Relaxed structures: Er3Si5 on Cd2SeTe(001)

The contact is strained to fit the semiconductor's face, in one or more orientations, and the learned potential PET-MAD chose the terminations. DFT then relaxed each cell, with the semiconductor's middle held.

A periodic cell with two interfaces (Cd36Er24Se21Si32Te20), relaxed in r2SCAN:
133
Lattice="4.5002 4.5008 0 -9.0005 9.0015 0 1.964 -1.911 44.3183" pbc="T T T"
Cd -2.25 2.25 0
Cd 2.25 2.25 0
Cd -6.75 6.751 0
Cd -2.25 6.751 0
Te 0 2.25 1.693
Te -4.5 6.751 1.693
Te 0 6.751 1.693
Te -4.5 11.252 1.693
Cd 0 4.501 3.385
Cd 4.5 4.501 3.385
Cd -4.5 9.001 3.385
Cd 0 9.002 3.385
Se -2.25 4.501 4.854
Se 2.25 4.501 4.854
Se -6.75 9.002 4.854
Se -2.25 9.002 4.854
Cd 2.25 2.25 6.324
Cd -2.25 6.751 6.324
Cd 2.25 6.751 6.324
Cd -2.25 11.252 6.324
Te -0.006 2.139 8.017
Te 0.011 6.903 7.953
Te -4.521 6.819 8.123
Te -4.492 11.095 8.081
Cd -0.08 4.56 9.413
Cd 3.742 4.348 9.465
Cd -4.512 4.568 9.839
Cd -4.27 8.922 10.061
Se -2.106 4.616 11.058
Se 1.853 4.483 11.218
Se -2.003 8.52 11.456
Se -5.451 9.949 12.179
Cd -2.195 2.338 12.339
Er -1.685 6.347 13.292
Cd -3.084 10.339 13.481
Cd 2.12 3.167 13.82
Cd -5.988 8.085 14.033
Te -0.507 0.948 14.133
Te -3.895 3.971 14.125
Te -0.003 4.694 15.222
Te -3.244 7.787 15.331
Se -6.075 10.414 15.654
Er -2.277 2.453 16.277
Er 0.761 -0.504 16.441
Er -5.323 5.463 16.409
Si 2.869 4.597 17.995
Si -3.122 10.62 18.047
Si -0.008 1.778 18.091
Si -0.14 7.623 18.054
Si -5.985 7.756 18.146
Si -2.982 4.787 18.155
Er -0.086 4.691 18.341
Er 2.933 1.659 18.419
Er -3.073 7.674 18.439
Er 0.691 -0.572 20.138
Er -2.318 2.417 20.064
Er -5.339 5.435 20.097
Si 2.213 3.961 20.157
Si -0.806 6.944 20.221
Si -3.785 9.964 20.207
Si 0.581 2.345 20.309
Si -5.399 8.328 20.395
Si -2.473 5.287 20.493
Er 2.99 1.747 22.032
Er -0.003 4.751 22.029
Er -2.978 7.756 22.08
Si 0.267 8.015 22.075
Si 3.015 4.788 22.157
Si -2.923 10.78 22.193
Si 0.18 1.947 22.674
Si -5.762 7.963 22.792
Si -2.437 5.297 23.565
Er -2.354 2.42 23.969
Si 1.916 3.661 23.976
Er 5.138 3.865 23.987
Si -0.794 6.944 23.984
Si -4.062 9.701 24.015
Er -5.333 5.398 24.053
Si 0.173 1.888 25.304
Si -5.886 7.898 25.573
Si -3.038 4.728 25.78
Er -0.047 4.693 25.825
Si 2.971 4.793 25.805
Er -3.033 7.696 25.839
Si -3.003 10.723 25.919
Er 2.974 1.769 25.983
Si -0.143 7.6 26.204
Si 0.558 2.295 27.589
Er 0.633 -0.58 27.806
Si 2.122 4.022 27.828
Si -2.095 5.356 27.764
Er -5.083 5.694 27.786
Er -2.267 2.464 27.894
Si -5.492 8.537 27.864
Si -3.61 9.926 28.02
Cd -2.162 7.785 28.778
Se 0.067 7.153 30.27
Cd 1.716 4.069 30.418
Se 4.343 3.111 30.539
Se -4.331 6.6 30.529
Se -0.668 2.747 30.554
Er -1.899 5.152 30.583
Er -4.834 9.384 30.699
Cd -0.253 0.699 32.274
Cd -0.287 9.002 32.276
Te 2.312 0.43 33.249
Te -2.839 9.333 33.201
Te 1.705 4.883 33.364
Te -2.336 4.826 33.579
Cd -7.038 7.12 34.886
Cd 2.078 2.654 35.022
Cd -2.654 7.178 35.066
Cd 1.98 7.023 35.183
Se -0.205 2.565 36.529
Se 4.295 2.607 36.51
Se -4.878 7.094 36.522
Se -0.347 7.112 36.531
Cd -0.286 0.339 37.994
Cd -4.786 4.84 37.994
Cd -0.286 4.84 37.994
Cd -4.786 9.341 37.994
Te 1.964 0.339 39.687
Te -2.536 4.84 39.687
Te 1.964 4.84 39.687
Te -2.536 9.341 39.687
Cd -2.536 2.59 41.379
Cd 1.964 2.59 41.379
Cd -7.037 7.091 41.379
Cd -2.536 7.091 41.379
Se -0.286 2.59 42.848
Se 4.214 2.59 42.848
Se -4.786 7.091 42.848
Se -0.286 7.091 42.848
